Relaxed structures from a DFT study of these cases:
- tetrakis(dimethylamido)titanium adsorbed on a full inhibitor layer of bis(dimethylamino)dimethylsilane (bound by SiMe2(NMe2)2 → SiC6H17N2* + ½ H2; 1.9 per nm²) on bare Ru(0001)
- the reaction Ti(NMe2)4 → C8H23N4Ti* + H* (by C-H scission; Ti(NMe2)4 = tetrakis(dimethylamido)titanium) at a full inhibitor layer of bis(dimethylamino)dimethylsilane (bound by SiMe2(NMe2)2 → SiC6H17N2* + ½ H2; 1.9 per nm²) on bare Ru(0001)
- the reaction Ti(NMe2)4 → Ti(NMe2)3* + NMe2* (Ti(NMe2)4 = tetrakis(dimethylamido)titanium) at a full inhibitor layer of bis(dimethylamino)dimethylsilane (bound by SiMe2(NMe2)2 → SiC6H17N2* + ½ H2; 1.9 per nm²) on bare Ru(0001)
- the reaction [C6H17N2Si]* + Ti(NMe2)4 → NMe2* + [C6H17N2Si]Ti(NMe2)3* (Ti(NMe2)4 = tetrakis(dimethylamido)titanium) at a full inhibitor layer of bis(dimethylamino)dimethylsilane (bound by SiMe2(NMe2)2 → SiC6H17N2* + ½ H2; 1.9 per nm²) on bare Ru(0001)
- tetrakis(dimethylamido)titanium adsorbed on a full inhibitor layer of bis(dimethylamino)dimethylsilane (bound by SiMe2(NMe2)2 → SiC6H17N2* + ½ H2; 1.9 per nm²), less one molecule per cell, on bare Ru(0001)
- the reaction Ti(NMe2)4 → C8H23N4Ti* + H* (by C-H scission; Ti(NMe2)4 = tetrakis(dimethylamido)titanium) at a full inhibitor layer of bis(dimethylamino)dimethylsilane (bound by SiMe2(NMe2)2 → SiC6H17N2* + ½ H2; 1.9 per nm²), less one molecule per cell, on bare Ru(0001)
- the reaction Ti(NMe2)4 → Ti(NMe2)3* + NMe2* (Ti(NMe2)4 = tetrakis(dimethylamido)titanium) at a full inhibitor layer of bis(dimethylamino)dimethylsilane (bound by SiMe2(NMe2)2 → SiC6H17N2* + ½ H2; 1.9 per nm²), less one molecule per cell, on bare Ru(0001)
- the reaction [C6H17N2Si]* + Ti(NMe2)4 → NMe2* + [C6H17N2Si]Ti(NMe2)3* (Ti(NMe2)4 = tetrakis(dimethylamido)titanium) at a full inhibitor layer of bis(dimethylamino)dimethylsilane (bound by SiMe2(NMe2)2 → SiC6H17N2* + ½ H2; 1.9 per nm²), less one molecule per cell, on bare Ru(0001)

They can include metastable forms and reference structures, such as a clean host or a free molecule. Learned potentials proposed many of the starting structures, and made any amorphous part.

A slab (C26H75N10Ru100Si3Ti), relaxed in r2SCAN+rVV10 with the first 50 atoms held:
215
Lattice="13.485 0 0 -6.7425 11.6784 0 0 0 30" pbc="T T F"
Ru 0 1.557 6
Ru 2.697 1.557 6
Ru 5.394 1.557 6
Ru 8.091 1.557 6
Ru 10.788 1.557 6
Ru -1.349 3.893 6
Ru 1.348 3.893 6
Ru 4.045 3.893 6
Ru 6.742 3.893 6
Ru 9.439 3.893 6
Ru -2.697 6.229 6
Ru 0 6.229 6
Ru 2.697 6.229 6
Ru 5.394 6.229 6
Ru 8.091 6.229 6
Ru -4.046 8.564 6
Ru -1.349 8.564 6
Ru 1.348 8.564 6
Ru 4.045 8.564 6
Ru 6.742 8.564 6
Ru -5.394 10.9 6
Ru -2.697 10.9 6
Ru 0 10.9 6
Ru 2.697 10.9 6
Ru 5.394 10.9 6
Ru 1.348 0.779 8.126
Ru 4.045 0.779 8.126
Ru 6.742 0.779 8.126
Ru 9.439 0.779 8.126
Ru 12.136 0.779 8.126
Ru 0 3.114 8.126
Ru 2.697 3.114 8.126
Ru 5.394 3.114 8.126
Ru 8.091 3.114 8.126
Ru 10.788 3.114 8.126
Ru -1.349 5.45 8.126
Ru 1.348 5.45 8.126
Ru 4.045 5.45 8.126
Ru 6.742 5.45 8.126
Ru 9.439 5.45 8.126
Ru -2.697 7.786 8.126
Ru 0 7.786 8.126
Ru 2.697 7.786 8.126
Ru 5.394 7.786 8.126
Ru 8.091 7.786 8.126
Ru -4.046 10.121 8.126
Ru -1.349 10.121 8.126
Ru 1.348 10.121 8.126
Ru 4.045 10.121 8.126
Ru 6.742 10.121 8.126
Ru 2.691 1.555 10.247
Ru 5.394 1.559 10.246
Ru 8.087 1.555 10.239
Ru 9.445 3.89 10.249
Ru 8.085 6.226 10.247
Ru -4.05 8.564 10.25
Ru -1.35 8.584 10.214
Ru -5.4 10.907 10.236
Ru 2.697 10.9 10.245
Ru 5.393 10.903 10.247
Ru -0.008 1.563 10.272
Ru 10.801 1.558 10.252
Ru -1.34 3.881 10.253
Ru 1.346 3.888 10.264
Ru 4.058 3.893 10.26
Ru 6.732 3.899 10.269
Ru -2.701 6.226 10.252
Ru 0.004 6.232 10.255
Ru 2.705 6.22 10.251
Ru 5.396 6.219 10.254
Ru 1.347 8.561 10.262
Ru 4.042 8.565 10.257
Ru 6.741 8.567 10.251
Ru -2.684 10.901 10.251
Ru -0.013 10.894 10.253
Ru 4.044 0.74 12.284
Ru 6.747 0.735 12.287
Ru 1.392 0.773 12.284
Ru 9.398 0.763 12.266
Ru 2.681 3.094 12.276
Ru 8.1 3.1 12.264
Ru 10.74 3.117 12.344
Ru -1.354 5.44 12.278
Ru 1.354 5.475 12.278
Ru 9.444 5.468 12.277
Ru -2.715 7.787 12.316
Ru 0.002 7.788 12.329
Ru 2.684 7.797 12.298
Ru 5.382 7.825 12.277
Ru 8.11 7.818 12.278
Ru -4.09 10.147 12.287
Ru 1.383 10.131 12.304
Ru 4.029 10.082 12.289
Ru 6.76 10.095 12.284
Ru 12.135 0.739 12.367
Ru 0.021 3.137 12.413
Ru 5.412 3.085 12.367
Ru 4.02 5.464 12.366
Ru 6.773 5.488 12.374
Ru -1.354 10.118 12.415
C -1.422 8.651 13.977
H -2.352 7.927 14.108
H -0.519 7.913 14.144
C 10.433 3.042 14.473
C 3.901 5.567 14.534
N 12.112 0.604 14.629
H 3.348 2.845 14.565
N 5.444 3.024 14.617
H -1.372 5.09 14.559
N 6.82 5.698 14.635
H 0.722 0.285 14.729
N -0.163 3.331 14.74
H 5.739 7.55 14.667
H 7.507 7.695 14.715
H 4.206 10.518 14.697
H 9.998 0.334 14.76
H 6.391 1.169 14.784
H 4.223 1.318 14.779
H 7.503 2.535 14.82
H 9.552 2.464 14.773
H 0.369 5.374 14.808
H 8.912 5.853 14.752
H 6.483 10.508 14.828
H 10.315 4.046 14.886
H 2.983 5.104 14.902
H 3.855 6.614 14.855
H -3.846 10.179 14.893
H 8.284 4.221 15.011
H 1.747 9.919 15.035
C 4.196 2.378 15.062
C -0.474 4.734 15.09
C 6.653 7.101 15.073
C 4.18 11.54 15.105
C 6.543 11.558 15.15
H 1.426 2.021 15.244
C 6.53 2.19 15.161
Si 11.924 2.302 15.18
Si 5.393 4.744 15.173
C 8.101 5.268 15.213
H 1.811 3.743 15.261
H 0.499 11.121 15.369
C 1.051 3.006 15.507
H 2.74 0.012 15.786
Si -1.395 9.151 15.803
C 1.085 10.323 15.825
C -3.643 10.657 15.86
H 1.578 7.692 16.14
H 4.066 2.442 16.153
H -0.648 4.845 16.171
H 6.628 7.16 16.171
N -2.226 10.631 16.167
H 4.172 11.469 16.2
H 6.582 11.584 16.249
H 6.505 2.16 16.259
H 8.126 5.444 16.298
N 0.218 9.305 16.373
H -1.845 6.761 16.472
H -3.297 7.748 16.468
H 0.866 3.061 16.59
H 3.616 9.055 16.633
H -4.252 10.149 16.632
H 1.723 10.759 16.609
C -2.233 7.749 16.73
H 5.371 9.265 16.786
C 0.958 8.184 16.91
C 5.57 4.616 17.042
C 11.871 2.236 17.067
H 4.624 7.687 17.088
C 4.493 8.766 17.227
H 0.284 7.438 17.332
H 4.443 0.621 17.434
H 10.927 1.784 17.384
H 6.5 4.132 17.35
H -0.805 1.678 17.543
H -1.603 3.248 17.48
H 4.747 4.042 17.473
H 5.545 5.596 17.525
C -1.957 11.258 17.45
H 1.627 8.518 17.713
H -0.889 11.245 17.666
H -2.159 7.875 17.814
H 2.728 6.45 17.896
H 8.136 7.96 17.867
H -2.482 10.758 18.283
H 2.854 4.751 18.371
H 3.171 10.828 18.39
H 4.914 11.11 18.516
N 4.331 9.081 18.63
H 7.11 9.238 18.552
H 7.945 5.677 18.746
C 2.73 5.776 18.754
C 7.649 8.317 18.788
C 4.09 10.477 18.886
H 1.736 5.824 19.227
N 6.755 7.321 19.337
H 8.458 8.57 19.492
C 7.448 6.091 19.638
N 3.781 6.124 19.676
Ti 4.911 7.675 19.769
H 6.753 5.332 20.005
H 3.987 10.648 19.958
H 4.217 4.166 20.354
H 8.228 6.241 20.4
C 3.921 5.154 20.74
H 2.98 5.02 21.296
H 4.683 5.471 21.459
N 4.889 8.386 21.541
H 6.895 8.968 21.649
H 2.857 7.91 21.751
C 3.671 8.366 22.32
C 5.995 8.969 22.264
H 3.357 9.382 22.602
H 5.78 10.007 22.558
H 6.213 8.411 23.188
H 3.795 7.793 23.252

A slab (C26H75N10Ru100Si3Ti), relaxed in r2SCAN+rVV10 with the first 50 atoms held:
215
Lattice="13.485 0 0 -6.7425 11.6784 0 0 0 30" pbc="T T F"
Ru 0 1.557 6
Ru 2.697 1.557 6
Ru 5.394 1.557 6
Ru 8.091 1.557 6
Ru 10.788 1.557 6
Ru -1.349 3.893 6
Ru 1.348 3.893 6
Ru 4.045 3.893 6
Ru 6.742 3.893 6
Ru 9.439 3.893 6
Ru -2.697 6.229 6
Ru 0 6.229 6
Ru 2.697 6.229 6
Ru 5.394 6.229 6
Ru 8.091 6.229 6
Ru -4.046 8.564 6
Ru -1.349 8.564 6
Ru 1.348 8.564 6
Ru 4.045 8.564 6
Ru 6.742 8.564 6
Ru -5.394 10.9 6
Ru -2.697 10.9 6
Ru 0 10.9 6
Ru 2.697 10.9 6
Ru 5.394 10.9 6
Ru 1.348 0.779 8.126
Ru 4.045 0.779 8.126
Ru 6.742 0.779 8.126
Ru 9.439 0.779 8.126
Ru 12.136 0.779 8.126
Ru 0 3.114 8.126
Ru 2.697 3.114 8.126
Ru 5.394 3.114 8.126
Ru 8.091 3.114 8.126
Ru 10.788 3.114 8.126
Ru -1.349 5.45 8.126
Ru 1.348 5.45 8.126
Ru 4.045 5.45 8.126
Ru 6.742 5.45 8.126
Ru 9.439 5.45 8.126
Ru -2.697 7.786 8.126
Ru 0 7.786 8.126
Ru 2.697 7.786 8.126
Ru 5.394 7.786 8.126
Ru 8.091 7.786 8.126
Ru -4.046 10.121 8.126
Ru -1.349 10.121 8.126
Ru 1.348 10.121 8.126
Ru 4.045 10.121 8.126
Ru 6.742 10.121 8.126
Ru 2.694 1.556 10.247
Ru 5.393 1.561 10.25
Ru 8.089 1.552 10.239
Ru 8.088 6.226 10.249
Ru -1.35 8.583 10.212
Ru 6.743 8.568 10.249
Ru -5.4 10.908 10.239
Ru 2.698 10.9 10.242
Ru 5.393 10.903 10.246
Ru -0.01 1.56 10.27
Ru 10.801 1.559 10.254
Ru -1.345 3.879 10.254
Ru 1.346 3.889 10.256
Ru 4.056 3.893 10.266
Ru 6.727 3.902 10.271
Ru 9.444 3.89 10.259
Ru -2.702 6.226 10.252
Ru 0.002 6.232 10.253
Ru 2.705 6.221 10.252
Ru 5.397 6.218 10.255
Ru -4.047 8.563 10.252
Ru 1.347 8.56 10.259
Ru 4.042 8.564 10.259
Ru -2.682 10.903 10.253
Ru -0.014 10.895 10.251
Ru 6.743 0.72 12.28
Ru 1.391 0.767 12.28
Ru 4.041 0.757 12.295
Ru 9.401 0.759 12.267
Ru 2.692 3.086 12.276
Ru 8.1 3.107 12.264
Ru -1.353 5.443 12.274
Ru 1.352 5.475 12.275
Ru 9.446 5.47 12.282
Ru -2.709 7.785 12.32
Ru 0 7.789 12.324
Ru 2.683 7.8 12.297
Ru 5.38 7.824 12.277
Ru 8.116 7.823 12.273
Ru -4.087 10.149 12.288
Ru 1.382 10.132 12.298
Ru 4.021 10.085 12.285
Ru 6.76 10.104 12.283
Ru 12.13 0.735 12.377
Ru 0.022 3.128 12.387
Ru 5.396 3.09 12.377
Ru 10.749 3.125 12.361
Ru 4.019 5.457 12.367
Ru 6.78 5.496 12.38
Ru -1.348 10.119 12.415
C -1.409 8.659 13.984
H -2.342 7.948 14.13
H -0.513 7.91 14.138
H 7.74 3.057 14.413
C 10.546 3.149 14.515
C 3.878 5.485 14.533
H 5.522 7.534 14.496
H 6.994 1.461 14.635
N 5.64 3.067 14.639
H 7.274 7.862 14.622
H 9.913 0.525 14.718
N 12.044 0.598 14.655
N -0.027 3.237 14.672
H -1.084 5.094 14.672
N 6.791 5.803 14.653
H -3.772 10.02 14.731
H 3.975 10.628 14.72
H 0.607 0.061 14.836
H 0.681 5.228 14.764
H 8.844 6.208 14.847
H 4.743 1.173 14.908
H 9.645 2.64 14.868
H 2.025 3.406 14.906
H 10.498 4.177 14.887
H 3.013 4.919 14.886
H 3.722 6.509 14.894
H 6.216 10.399 14.865
H 1.456 1.75 14.963
C 6.956 2.509 14.953
C 6.462 7.21 14.971
H 3.65 2.547 15.128
C -0.182 4.643 15.105
C 4.035 11.657 15.105
Si 12.008 2.317 15.187
H 8.413 4.544 15.243
Si 5.418 4.773 15.188
H 1.271 11.2 15.246
C 6.376 11.43 15.21
C 4.657 2.189 15.313
C 1.225 2.765 15.277
C 8.088 5.572 15.326
H 2.034 8.866 15.377
H -4.091 11.493 15.647
C -3.729 10.46 15.735
Si -1.304 9.165 15.805
H 7.187 2.556 16.03
H 6.355 7.351 16.055
H 6.632 0.013 16.237
H -0.239 4.715 16.201
H 1.012 7.673 16.172
C 1.377 8.699 16.247
C 0.736 11.008 16.19
H 3.98 11.616 16.203
N 0.277 9.643 16.269
N -2.38 10.442 16.254
H 6.367 11.436 16.309
H 4.847 2.152 16.395
H 1.199 2.832 16.375
H 8.024 5.841 16.389
H -4.437 9.907 16.377
H -2.724 7.238 16.46
H -1.031 6.8 16.663
C -1.746 7.616 16.779
H 4.334 9.104 17.018
H 1.417 11.232 17.027
C 12.058 2.272 17.075
C 5.552 4.696 17.067
H 1.976 8.784 17.164
H 4.177 7.361 17.285
H 6.377 4.076 17.427
H 2.408 4.883 17.418
H -0.576 1.737 17.503
H 11.148 1.801 17.457
H -1.414 3.288 17.477
H 4.63 4.299 17.496
H 5.684 5.692 17.495
C -2.339 10.941 17.616
H 4.005 0.285 17.653
C 4.531 8.291 17.736
H -1.812 7.85 17.846
H 1.515 6.343 17.861
H 5.627 8.226 17.85
H -1.317 10.961 17.995
C 1.872 5.381 18.242
H -2.946 10.332 18.306
H 0.986 4.766 18.478
H -0.087 9.324 18.944
H 3.961 10.635 18.945
N 3.888 8.523 19.002
H 3.632 3.669 19.317
N 2.715 5.571 19.402
H 1.42 10.033 19.531
C 4.277 9.791 19.58
H 5.368 9.868 19.703
H -0.765 7.067 19.848
C 0.582 9.393 19.813
C 3.091 4.323 20.018
Ti 2.808 7.361 20.087
N 1.053 8.09 20.22
H 2.209 3.759 20.361
C -0.022 7.22 20.646
H 0.029 9.89 20.625
H 3.819 9.927 20.565
H 3.736 4.499 20.879
H 0.367 6.238 20.933
H 5.36 6.795 20.935
H -0.554 7.635 21.514
C 4.947 6.985 21.931
N 3.53 7.268 21.851
H 5.509 7.822 22.371
H 5.147 6.095 22.547
H 1.878 7.754 23.029
C 2.94 7.534 23.138
H 3.417 8.394 23.634
H 3.047 6.674 23.816

A slab (C26H75N10Ru100Si3Ti), relaxed in r2SCAN+rVV10 with the first 50 atoms held:
215
Lattice="13.485 0 0 -6.7425 11.6784 0 0 0 30" pbc="T T F"
Ru 0 1.557 6
Ru 2.697 1.557 6
Ru 5.394 1.557 6
Ru 8.091 1.557 6
Ru 10.788 1.557 6
Ru -1.349 3.893 6
Ru 1.348 3.893 6
Ru 4.045 3.893 6
Ru 6.742 3.893 6
Ru 9.439 3.893 6
Ru -2.697 6.229 6
Ru 0 6.229 6
Ru 2.697 6.229 6
Ru 5.394 6.229 6
Ru 8.091 6.229 6
Ru -4.046 8.564 6
Ru -1.349 8.564 6
Ru 1.348 8.564 6
Ru 4.045 8.564 6
Ru 6.742 8.564 6
Ru -5.394 10.9 6
Ru -2.697 10.9 6
Ru 0 10.9 6
Ru 2.697 10.9 6
Ru 5.394 10.9 6
Ru 1.348 0.779 8.126
Ru 4.045 0.779 8.126
Ru 6.742 0.779 8.126
Ru 9.439 0.779 8.126
Ru 12.136 0.779 8.126
Ru 0 3.114 8.126
Ru 2.697 3.114 8.126
Ru 5.394 3.114 8.126
Ru 8.091 3.114 8.126
Ru 10.788 3.114 8.126
Ru -1.349 5.45 8.126
Ru 1.348 5.45 8.126
Ru 4.045 5.45 8.126
Ru 6.742 5.45 8.126
Ru 9.439 5.45 8.126
Ru -2.697 7.786 8.126
Ru 0 7.786 8.126
Ru 2.697 7.786 8.126
Ru 5.394 7.786 8.126
Ru 8.091 7.786 8.126
Ru -4.046 10.121 8.126
Ru -1.349 10.121 8.126
Ru 1.348 10.121 8.126
Ru 4.045 10.121 8.126
Ru 6.742 10.121 8.126
Ru 2.695 1.559 10.248
Ru 8.088 1.556 10.248
Ru 10.8 1.563 10.249
Ru 9.444 3.889 10.248
Ru 2.704 6.223 10.247
Ru 5.401 6.222 10.244
Ru -4.046 8.565 10.249
Ru -1.349 8.569 10.247
Ru 1.353 8.567 10.245
Ru 4.043 8.569 10.25
Ru 6.744 8.573 10.24
Ru -5.394 10.904 10.246
Ru 0.015 10.885 10.243
Ru 2.696 10.889 10.237
Ru 5.394 10.906 10.248
Ru -0.007 1.562 10.27
Ru 5.4 1.557 10.262
Ru -1.343 3.882 10.254
Ru 1.346 3.885 10.25
Ru 4.06 3.889 10.257
Ru 6.735 3.905 10.271
Ru -2.698 6.231 10.257
Ru -0.007 6.223 10.251
Ru 8.086 6.23 10.263
Ru -2.697 10.898 10.259
Ru 1.38 0.754 12.289
Ru 4.012 0.769 12.287
Ru 6.752 0.757 12.286
Ru 9.416 0.782 12.265
Ru 2.697 3.082 12.269
Ru 8.097 3.124 12.272
Ru 10.747 3.145 12.348
Ru -1.345 5.476 12.28
Ru 1.344 5.475 12.266
Ru 4.003 5.455 12.324
Ru 9.437 5.45 12.301
Ru -0.001 7.739 12.281
Ru -2.686 7.788 12.344
Ru 2.678 7.802 12.283
Ru 5.383 7.822 12.276
Ru 8.105 7.837 12.3
Ru -4.066 10.146 12.307
Ru -1.334 10.135 12.328
Ru 4.025 10.081 12.273
Ru 6.757 10.12 12.285
Ru 12.122 0.755 12.362
Ru 0.026 3.12 12.393
Ru 5.409 3.092 12.381
Ru 6.748 5.493 12.384
Ru 1.333 10.088 12.394
H -4.044 7.026 13.357
H -0.898 10.211 14.24
C 0.233 10.438 14.223
H 9.703 0.819 14.406
C 3.679 5.396 14.447
H 5.255 7.484 14.402
C 10.503 3.334 14.49
H 0.283 11.516 14.476
N 11.835 0.696 14.6
H 7.648 3.036 14.61
H 3.627 10.844 14.559
N 5.544 3.087 14.676
N -0.049 3.162 14.722
H 2.86 4.724 14.717
N 6.593 5.825 14.669
H 6.981 7.9 14.665
H 4.607 1.211 14.795
H 1.45 1.662 14.832
H 10.524 4.38 14.815
H -0.964 5.087 14.784
H 0.795 5.088 14.805
H -0.384 7.474 14.776
H 5.897 10.45 14.819
C 10.478 0.2 14.899
H 3.522 2.577 14.885
H 9.567 2.906 14.859
H 3.419 6.372 14.864
H -2.504 9.009 14.871
H 6.883 1.507 15.014
C 6.177 7.215 14.954
H 3.192 8.479 15.016
H 0.316 0.071 15.065
H 8.558 6.4 15.135
H 1.313 7.186 15.114
H -5.157 9.766 15.131
C 4.488 2.217 15.216
Si 11.893 2.393 15.172
C 6.83 2.582 15.174
C -0.087 4.566 15.18
Si 5.225 4.78 15.166
H 8.286 4.672 15.257
C 6.033 11.449 15.257
C 1.117 2.546 15.38
H 1.926 3.27 15.372
C 7.839 5.64 15.444
C 0.416 7.663 15.509
C -2.893 8.327 15.624
H -2.403 7.373 15.768
Si 0.661 9.486 15.789
H -3.841 10.709 15.83
H 10.268 0.227 15.974
H 5.963 7.354 16.023
C -4.564 9.917 16.048
H -1.384 11.527 16.046
C 3.323 8.79 16.059
H 4.29 9.305 16.111
H 6.968 2.781 16.247
H 4.523 2.163 16.315
H -0.085 4.63 16.279
H 5.846 11.393 16.339
H 0.914 2.294 16.431
H 0.146 7.159 16.444
N -3.899 8.666 16.398
H 7.638 5.758 16.514
N 2.256 9.671 16.461
H 3.396 7.887 16.692
H -5.225 10.247 16.853
C 11.853 2.279 17.064
C 5.19 4.788 17.058
H -2.093 5.416 17.102
N -0.411 9.993 17.057
C -1.244 11.163 17.06
H 6.354 9.208 17.229
H 10.853 1.972 17.382
H 4.22 4.416 17.401
H 5.29 5.811 17.436
H 12.565 1.58 17.509
H -1.452 3.258 17.512
H 5.966 4.19 17.542
H -2.234 10.936 17.48
H 9.262 4.104 17.607
H 5.922 0.308 17.665
C 2.527 10.323 17.72
H 3.5 10.838 17.692
H 1.76 11.064 17.947
C -2.313 5.953 18.035
H -1.864 6.949 17.961
Ti -4.422 7.808 18.172
H 5.18 8.309 18.19
C 6.165 8.797 18.222
N 9.745 6.046 18.267
H 0.284 8.477 18.337
C -0.364 9.356 18.355
C 9.133 4.757 18.483
N 7.198 7.865 18.601
H 2.576 9.613 18.563
H 8.064 4.867 18.669
H -1.37 9.044 18.664
H -1.805 5.425 18.856
H 6.081 9.636 18.933
H -4.515 10.544 18.995
H 0.024 10.032 19.134
H 9.585 4.241 19.344
N -3.58 8.763 19.615
C -3.915 10.154 19.823
H 6.041 6.616 19.856
C 6.924 7.27 19.897
H -3.012 10.781 19.89
H 7.768 6.659 20.234
H -2.594 7.174 20.557
H 6.742 8.036 20.667
C -2.842 8.221 20.731
H -4.49 10.304 20.749
H -1.902 8.771 20.899
H -3.419 8.283 21.668

A slab (C26H75N10Ru100Si3Ti), relaxed in r2SCAN+rVV10 with the first 50 atoms held:
215
Lattice="13.485 0 0 -6.7425 11.6784 0 0 0 30" pbc="T T F"
Ru 0 1.557 6
Ru 2.697 1.557 6
Ru 5.394 1.557 6
Ru 8.091 1.557 6
Ru 10.788 1.557 6
Ru -1.349 3.893 6
Ru 1.348 3.893 6
Ru 4.045 3.893 6
Ru 6.742 3.893 6
Ru 9.439 3.893 6
Ru -2.697 6.229 6
Ru 0 6.229 6
Ru 2.697 6.229 6
Ru 5.394 6.229 6
Ru 8.091 6.229 6
Ru -4.046 8.564 6
Ru -1.349 8.564 6
Ru 1.348 8.564 6
Ru 4.045 8.564 6
Ru 6.742 8.564 6
Ru -5.394 10.9 6
Ru -2.697 10.9 6
Ru 0 10.9 6
Ru 2.697 10.9 6
Ru 5.394 10.9 6
Ru 1.348 0.779 8.126
Ru 4.045 0.779 8.126
Ru 6.742 0.779 8.126
Ru 9.439 0.779 8.126
Ru 12.136 0.779 8.126
Ru 0 3.114 8.126
Ru 2.697 3.114 8.126
Ru 5.394 3.114 8.126
Ru 8.091 3.114 8.126
Ru 10.788 3.114 8.126
Ru -1.349 5.45 8.126
Ru 1.348 5.45 8.126
Ru 4.045 5.45 8.126
Ru 6.742 5.45 8.126
Ru 9.439 5.45 8.126
Ru -2.697 7.786 8.126
Ru 0 7.786 8.126
Ru 2.697 7.786 8.126
Ru 5.394 7.786 8.126
Ru 8.091 7.786 8.126
Ru -4.046 10.121 8.126
Ru -1.349 10.121 8.126
Ru 1.348 10.121 8.126
Ru 4.045 10.121 8.126
Ru 6.742 10.121 8.126
Ru 2.695 1.557 10.245
Ru 8.088 1.554 10.245
Ru 10.8 1.567 10.245
Ru 1.347 3.888 10.246
Ru 2.704 6.223 10.246
Ru 5.398 6.218 10.241
Ru 1.356 8.567 10.244
Ru 4.043 8.568 10.247
Ru 2.7 10.887 10.232
Ru 5.387 10.908 10.24
Ru -0.004 1.562 10.264
Ru 5.398 1.553 10.256
Ru -1.344 3.88 10.259
Ru 4.063 3.89 10.256
Ru 6.737 3.902 10.263
Ru 9.445 3.893 10.257
Ru -2.698 6.244 10.252
Ru -0.013 6.225 10.253
Ru 8.092 6.23 10.252
Ru -4.03 8.557 10.261
Ru -1.365 8.56 10.259
Ru 6.749 8.569 10.252
Ru -5.396 10.906 10.255
Ru -2.692 10.894 10.259
Ru 0.018 10.883 10.252
Ru 1.382 0.77 12.286
Ru 4.012 0.78 12.281
Ru 6.742 0.754 12.275
Ru 9.426 0.779 12.267
Ru 2.708 3.081 12.264
Ru 8.103 3.128 12.267
Ru 10.757 3.157 12.344
Ru 4.004 5.442 12.323
Ru -1.345 5.479 12.279
Ru 1.339 5.474 12.264
Ru 9.431 5.468 12.281
Ru 0.01 7.744 12.277
Ru 2.678 7.796 12.281
Ru 5.377 7.808 12.277
Ru 8.108 7.809 12.292
Ru -1.319 10.144 12.321
Ru 4.028 10.079 12.269
Ru 6.726 10.127 12.296
Ru -4.052 10.151 12.327
Ru 12.118 0.767 12.353
Ru 0.033 3.124 12.384
Ru 5.414 3.076 12.375
Ru 6.747 5.487 12.366
Ru 1.342 10.082 12.385
Ru -2.723 7.786 12.484
H 8.033 9.347 13.37
H 9.674 1.006 14.296
H 5.196 7.383 14.346
H -0.802 10.142 14.288
C 0.32 10.363 14.263
C 3.715 5.262 14.447
H 7.732 3.119 14.503
C 10.589 3.429 14.489
H 0.383 11.434 14.524
N 11.788 0.752 14.572
N 6.599 5.782 14.598
H 3.488 10.983 14.556
N 5.633 3.014 14.652
N 0.03 3.126 14.685
H 2.949 4.523 14.687
H 0.043 7.303 14.675
H 6.906 7.869 14.665
H -3.968 10.26 14.682
C 10.392 0.348 14.837
H 1.393 1.494 14.772
H 10.66 4.48 14.792
H 0.979 5.004 14.758
H -0.774 5.091 14.831
C -2.712 7.813 14.772
H 5.754 10.471 14.767
H 4.84 1.076 14.853
H 7.093 1.516 14.853
H 9.645 3.055 14.894
H 3.384 6.198 14.904
H 8.555 6.452 14.93
C 6.122 7.15 14.907
H -1.711 8.243 14.858
H 3.244 8.304 14.923
H 3.657 2.36 14.956
H -2.663 6.743 14.995
H 0.213 0.018 15.145
C 6.969 2.576 15.071
H 8.366 4.714 15.142
Si 11.945 2.434 15.167
H 2.046 3.07 15.18
C 0.091 4.519 15.17
Si 5.286 4.699 15.152
C 4.66 2.082 15.252
C 1.177 2.43 15.291
C 7.89 5.671 15.308
C 5.904 11.444 15.251
H 1.554 7.05 15.52
C 0.598 7.57 15.584
C -3.542 9.895 15.641
N -3.58 8.456 15.718
H -2.518 10.284 15.705
H 4.448 9.243 15.771
Si 0.833 9.409 15.808
H 10.132 0.45 15.899
C 3.5 8.714 15.904
H 5.888 7.256 15.973
H 7.144 2.736 16.146
H 6.028 0.102 16.329
H 4.744 2.06 16.348
H 0.155 4.56 16.267
H 5.645 11.363 16.312
H 1.028 2.251 16.365
H 7.742 5.83 16.38
H 0.05 7.153 16.431
H 7.102 9.481 16.351
N 2.467 9.598 16.367
H -4.142 10.354 16.438
H 3.685 7.879 16.605
H -1.959 5.234 16.799
C 5.313 4.706 17.039
C 11.953 2.285 17.053
N -0.148 9.945 17.132
C -0.673 11.276 17.29
H -0.829 1.549 17.449
H 10.956 2.002 17.403
H 4.373 4.292 17.415
H 5.386 5.726 17.424
H -1.754 6.888 17.383
H 5.735 9.076 17.404
C 6.815 9.277 17.384
H -1.302 3.243 17.523
H 9.325 4.024 17.519
H 6.129 4.133 17.486
Ti -4.065 7.84 17.514
H 3.778 10.794 17.499
C -2.188 5.909 17.631
C 2.823 10.258 17.6
H -1.688 11.261 17.705
N 9.874 6.032 17.846
N 7.57 8.169 17.901
H 2.062 10.982 17.888
H 6.686 0.214 17.97
H 6.971 10.198 17.976
C 9.248 4.814 18.283
H 0.497 8.309 18.291
C -0.05 9.248 18.403
H 2.949 9.546 18.432
H 8.189 4.981 18.49
H -1.665 5.542 18.529
H -3.999 10.671 18.47
H -1.049 9.022 18.783
N -3.286 8.77 19.043
H 9.72 4.427 19.199
H 6.112 7.402 19.222
C 7.138 7.8 19.234
H 0.485 9.848 19.155
C -3.626 10.141 19.35
H 7.787 7.027 19.654
H -2.75 10.699 19.72
H 7.148 8.657 19.924
H -2.537 7.073 20.036
H -4.398 10.21 20.133
C -2.838 8.1 20.246
H -1.978 8.619 20.698
H -3.626 8.071 21.016
